Relaxed crystal structures

Be3Se2S (Cmc21), relaxed in r2SCAN+rVV10:
{"group": "Cmc2_1", "cell": {"a": 10.685, "b": 6.166, "c": 5.874}, "sites": [["Be", "4a", 0, 0.154, 0.008], ["Be", "8b", 0.1601, 0.3264, 0.4908], ["Se", "8b", 0.1649, 0.3317, 0.87], ["S", "4a", 0, 0.1626, 0.3711]]}

Li2CuI3 (Cmc21), relaxed in r2SCAN+rVV10:
{"group": "Cmc2_1", "cell": {"a": 13.211, "b": 7.622, "c": 7.183}, "sites": [["Cu", "4a", 0, 0.1616, 0], ["Li", "8b", 0.165, 0.3315, 0.497], ["I", "8b", 0.1604, 0.3269, 0.8783], ["I", "4a", 0, 0.1541, 0.3617]]}

Li3I2Br (Cmc21), relaxed in r2SCAN+rVV10:
{"group": "Cmc2_1", "cell": {"a": 13.201, "b": 7.554, "c": 7.067}, "sites": [["Li", "4a", 0, 0.1443, 0.01], ["Li", "8b", 0.1564, 0.3244, 0.4769], ["I", "8b", 0.1633, 0.3267, 0.8667], ["Br", "4a", 0, 0.1621, 0.3675]]}

GaAl2N3 (Cmc21), relaxed in r2SCAN+rVV10:
{"group": "Cmc2_1", "cell": {"a": 9.378, "b": 5.413, "c": 5.049}, "sites": [["Ga", "4a", 0, 0.1689, 0], ["Al", "8b", 0.1678, 0.3342, 0.4996], ["N", "8b", 0.1709, 0.3376, 0.8748], ["N", "4a", 0, 0.1747, 0.3874]]}

Zn2BeS3 (Cmc21), relaxed in r2SCAN+rVV10:
{"group": "Cmc2_1", "cell": {"a": 10.997, "b": 6.354, "c": 6.017}, "sites": [["Be", "4a", 0, 0.1591, 0], ["Zn", "8b", 0.1627, 0.3299, 0.5029], ["S", "8b", 0.1554, 0.3212, 0.8884], ["S", "4a", 0, 0.1434, 0.3547]]}

ZnBe2SeS2 (Cmc21), relaxed in r2SCAN+rVV10:
{"group": "Cmc2_1", "cell": {"a": 10.903, "b": 6.236, "c": 5.908}, "sites": [["Zn", "4a", 0, 0.1853, 0], ["Be", "8b", 0.1769, 0.3431, 0.5177], ["S", "8b", 0.1816, 0.3457, 0.8784], ["Se", "4a", 0, 0.1948, 0.4091]]}

CdBe2S3 (Cmc21), relaxed in r2SCAN+rVV10:
{"group": "Cmc2_1", "cell": {"a": 10.974, "b": 6.341, "c": 5.93}, "sites": [["Cd", "4a", 0, 0.1783, 0], ["Be", "8b", 0.173, 0.3413, 0.5069], ["S", "8b", 0.1923, 0.3559, 0.8639], ["S", "4a", 0, 0.2157, 0.4256]]}

Zn2BeS3 (Cc), relaxed in r2SCAN+rVV10:
{"group": "Cc", "cell": {"a": 6.35, "b": 11.053, "c": 6.337, "beta": 109.04}, "sites": [["Be", "4a", 0, 0.0791, 0], ["Zn", "4a", 0.0002, 0.4154, -0.0023], ["Zn", "4a", -0.0022, 0.7548, -0.0023], ["S", "4a", 0.3514, 0.0844, 0.1118], ["S", "4a", 0.3875, 0.4283, 0.1417], ["S", "4a", 0.3813, 0.7364, 0.1126]]}

Zn2BeS3 (Cc), relaxed in r2SCAN+rVV10:
{"group": "Cc", "cell": {"a": 11.004, "b": 6.352, "c": 7.032, "beta": 121.04}, "sites": [["Be", "4a", 0, 0.9222, 0], ["Zn", "4a", 0.3335, 0.915, 0.0093], ["Zn", "4a", 0.6675, 0.9131, -0.0072], ["S", "4a", 0.111, 0.9304, 0.3603], ["S", "4a", 0.4632, 0.8945, 0.3927], ["S", "4a", 0.8049, 0.924, 0.3754]]}
